Relaxed structures: amorphous Ga54Ge26W20 oxide

A learned potential made each cell by melting and quenching, and DFT then relaxed it at 0 K.

A cell of the glass, with its volume free (Ga18Ge9O63W6), relaxed in r2SCAN+rVV10:
96
Lattice="11.2642 0 0 0 11.2642 0 0 0 11.2642" pbc="T T T"
O 4.7 1.5 0.073
O 2.856 3.083 0.626
Ga 4.959 3.361 0.766
Ga 1.786 4.611 0.837
W 3.615 9.312 0.756
O 0.31 0.768 0.901
Ge 7.731 1.846 1.181
O 9.237 2.784 1.27
O 8.213 0.182 1.446
O 0.195 3.926 1.555
O 4.373 7.937 1.61
O 6.474 2.924 1.665
O 9.169 6.221 1.674
O 2.059 6.118 1.79
Ga 9.692 4.462 1.886
Ga 11.229 2.089 2.052
O 4.531 4.638 2.117
O 3.049 10.372 2.08
Ga 3.739 6.328 2.352
O 8.354 8.792 2.68
Ga 7.882 10.635 3.022
O 1.708 1.98 3.108
W 8.883 7.196 3.193
O 6.081 10.895 3.409
O 7.592 1.833 3.555
O 7.239 6.378 3.596
O 10.639 7.377 3.623
O 10.421 1.843 3.681
O 9.146 4.403 3.707
Ga 2.492 10.222 3.842
O 4.603 2.21 3.856
Ga 4.624 4.196 3.933
O 4.221 6.132 4.145
O 0.653 10.052 4.106
Ge 6.006 1.197 4.162
Ge 9.007 2.713 4.18
O 2.587 8.412 4.167
O 8.873 10.889 4.547
W 2.569 2.011 4.635
Ga 0.726 8.117 4.66
O 3.267 0.276 4.819
O 6.27 4.222 4.798
O 3.076 3.742 4.923
Ga 10.557 10.562 5.206
Ga 3.336 7.155 5.35
O 8.625 7.159 5.297
W 7.19 5.645 5.407
O 1.53 6.705 5.701
O 6.352 1.034 5.886
O 1.342 1.898 5.929
O 8.703 2.444 5.88
O 10.754 8.802 6.013
Ga 8.304 0.505 6.24
O 6.031 6.548 6.32
O 10.256 0.378 6.632
O 8.22 4.817 6.634
Ge 9.632 7.635 6.74
O 7.843 10.077 6.789
O 3.925 7.865 6.89
O 10.474 6.145 7.018
Ge 0.933 6.114 7.306
Ga 0.133 1.661 7.364
Ga 5.938 1.64 7.61
Ge 8.751 3.294 7.596
O 1.49 4.518 7.57
O 5.763 3.432 7.695
O 10.44 3.114 7.875
O 7.944 1.521 7.954
O 3.972 5.504 8.13
O 8.789 8.007 8.209
W 4.896 7.098 8.28
Ge 7.584 9.315 8.293
O 6.019 8.583 8.397
O 1.259 7.374 8.475
O 5.213 0.418 8.658
O 0.944 0.688 8.673
O 6.394 6.082 8.841
Ga 2.752 4.336 8.884
O 2.954 2.563 9.129
O 8.06 3.884 9.145
Ge 6.339 4.337 9.105
Ga 8.466 0.759 9.593
O 7.649 10.373 9.7
O 3.998 7.553 9.794
Ga 2.158 7.165 10.017
O 10.108 1.147 10.073
O 11.207 9.799 10.312
W 0.404 0.177 10.379
Ga 5.79 0.273 10.355
O 5.244 4.224 10.444
O 2.031 5.33 10.365
O 7.218 1.52 10.713
Ge 3.105 1.77 10.658
O 2.376 0.173 10.757
O 4.984 10.029 11.126
O 2.164 8.568 11.261

A cell of the glass, with its volume free (Ga18Ge8O64W7), relaxed in r2SCAN+rVV10:
97
Lattice="11.088 0 0 0 11.088 0 0 0 11.088" pbc="T T T"
O 2.538 0.144 0.24
Ge 3.285 4.15 0.223
O 1.999 5.393 0.433
O 7.386 3.631 0.72
O 2.415 2.683 0.798
O 10.533 4.547 0.96
O 0.232 7.37 1.039
O 6.761 10.332 1.027
O 0.152 1.304 1.23
Ga 5.757 3.386 1.478
W 4.271 8.7 1.476
Ga 3.271 1.144 1.599
Ge 0.685 5.673 1.574
O 4.241 4.555 1.729
O 2.881 7.768 1.84
O 5.783 7.756 1.815
O 8.94 8.252 1.868
O 5.011 1.672 2.023
Ga 7.31 8.793 2.131
O 11.078 9.849 2.343
O 4.24 10.287 2.379
Ga 5.982 0.186 2.551
Ge 10.507 8.128 2.595
W 0.34 0.526 2.798
O 2.086 0.917 3.038
O 10.452 6.257 2.98
O 1.631 5.505 3.094
O 6.459 3.918 3.253
Ga 3.423 5.098 3.314
O 6.636 9.814 3.539
O 7.006 1.268 3.771
O 10.277 1.539 3.774
O 4.619 6.282 3.955
O 10.997 8.109 4.412
W 6.876 2.837 4.595
O 7.82 7.742 4.637
O 3.286 3.84 4.675
O 0.107 4.013 4.66
W 0.207 5.787 4.678
O 0.519 10.719 4.746
Ga 6.577 9.009 5.146
Ga 10.276 2.546 5.353
O 8.483 3.09 5.379
Ge 5.254 6.176 5.537
O 1.607 6.207 5.573
O 5.461 2.741 5.665
O 6.889 5.426 5.755
O 9.821 5.992 5.84
Ge 8.203 6.611 5.897
W 0.039 9.441 5.87
O 5.269 7.88 5.991
O 9.298 9.651 5.985
O 2.809 1.666 6.301
O 1.757 8.768 6.299
W 3.499 3.316 6.408
O 4.417 5.216 6.723
O 6.542 9.879 6.75
O 10.977 2.386 6.961
O 2.151 4.08 7.313
O 0.449 10.846 7.304
Ga 1.303 1.409 7.47
O 8.049 7.429 7.485
Ga 8.164 9.41 7.539
Ga 5.402 8.613 7.816
O 10.753 8.651 7.754
O 4.604 3.14 8.015
Ge 2.204 8.452 7.97
O 3.764 9.384 8.116
O 2.401 6.808 8.294
O 9.002 10.682 8.529
Ga 4.961 5.084 8.555
O 5.498 6.915 8.655
Ga 1.76 5.206 8.887
O 2.422 1.24 8.961
W 10.682 10.171 9.009
O 6.75 4.839 9.177
Ga 7.289 6.752 9.174
O 6.851 9.023 9.165
O 1.601 9.489 9.303
Ga 5.153 2.041 9.377
O 6.974 1.996 9.433
O 9.231 3.555 9.591
O 0.003 5.843 9.566
Ga 3.13 10.633 9.615
O 4.91 0.255 9.678
O 0.95 3.421 9.748
O 3.466 4.897 9.67
O 0.026 0.621 9.821
Ge 7.559 3.494 10.082
Ge 10.605 4.263 10.318
O 10.22 9.051 10.353
Ga 6.115 10.154 10.387
O 8.503 6.637 10.467
Ga 1.395 1.654 10.602
Ga 10.185 7.253 10.561
O 4.41 9.1 10.803
O 4.796 3.125 10.864

A cell of the glass, with its volume free (Ga18Ge9O63W6), relaxed in r2SCAN+rVV10:
96
Lattice="10.9872 0 0 0 10.9872 0 0 0 10.9872" pbc="T T T"
Ga 4.49 3.177 0.116
O 0.7 8.177 0.124
O 3.094 1.948 0.254
Ge 7.707 2.359 0.494
Ga 7.666 8.083 0.465
O 4.027 10.504 0.475
O 8.735 3.757 0.82
Ge 4.705 8.968 0.907
O 10.431 10.57 0.885
O 1.052 3.586 1.041
O 7.781 6.236 0.995
O 3.215 7.902 0.982
O 7.748 1.17 1.72
O 3.805 3.846 1.737
O 8.07 9.086 1.838
Ga 8.805 10.703 1.778
W 2.193 2.601 2.012
O 1.532 0.952 2.164
O 1.776 5.872 2.442
Ga 1.973 7.714 2.414
Ga 0.459 10.449 2.443
Ga 6.822 5.635 2.502
O 5.094 6.418 2.518
O 6.488 3.849 2.584
O 5.271 9.18 2.558
O 4.087 1.835 3.007
O 0.862 8.872 3.11
Ge 4.939 3.42 3.268
O 9.873 10.92 3.356
Ge 5.75 7.747 3.505
O 1.864 3.166 3.693
O 7.283 6.908 3.77
Ge 2.719 5.637 3.884
O 3.087 7.383 4.043
O 3.005 10.277 4.199
O 4.001 4.499 4.362
Ga 4.026 0.722 4.478
O 5.706 2.665 4.832
O 7.539 9.412 4.899
Ga 9.143 10.439 4.924
O 8.317 1.165 5.124
O 5.223 8.35 5.122
Ga 3.171 8.83 5.236
O 1.721 5.229 5.314
O 5.585 0.242 5.55
Ga 2.322 3.315 5.609
W 7.188 2.335 5.826
O 8.073 3.884 5.82
O 3.189 1.63 5.88
O 10.003 9.46 6.124
O 1.597 8.238 6.236
W 6.295 9.668 6.161
O 0.67 2.869 6.419
Ga 1.591 6.414 6.745
O 3.985 9.615 6.863
Ge 0.469 9.411 7.03
O 3.261 3.987 7.123
O 1.293 10.914 7.133
O 5.984 4.56 7.228
O 7.562 10.466 7.243
Ga 3.062 0.325 7.251
O 3.424 6.53 7.276
Ga 7.909 4.822 7.512
O 8.399 6.612 7.491
O 7.053 1.918 7.556
O 6.093 8.494 7.68
O 9.849 1.161 7.82
W 10.731 2.694 7.925
O 0.309 5.96 7.878
O 9.451 3.89 7.992
W 4.44 4.978 8.039
Ga 4.254 8.094 8.097
O 10.986 8.643 8.577
Ga 9.964 6.98 8.651
Ga 7.026 7.16 8.728
O 3.799 0.83 8.821
W 8.041 0.405 8.913
O 5.232 6.559 8.866
O 3.028 8.561 9.347
O 0.75 3.112 9.374
O 7.453 5.102 9.407
O 4.225 4.167 9.599
O 9.234 10.261 9.588
O 8.447 7.702 9.807
O 6.636 10.93 9.77
O 8.522 1.889 9.949
O 1.388 10.948 10.026
O 2.155 5.822 10.203
Ge 3.021 0.379 10.313
O 10.164 5.635 10.271
Ga 0.013 9.756 10.279
Ga 0.777 4.655 10.469
Ge 2.188 7.54 10.475
Ge 8.53 5.154 10.783
O 6.158 2.724 10.867
O 5.91 8.276 10.856
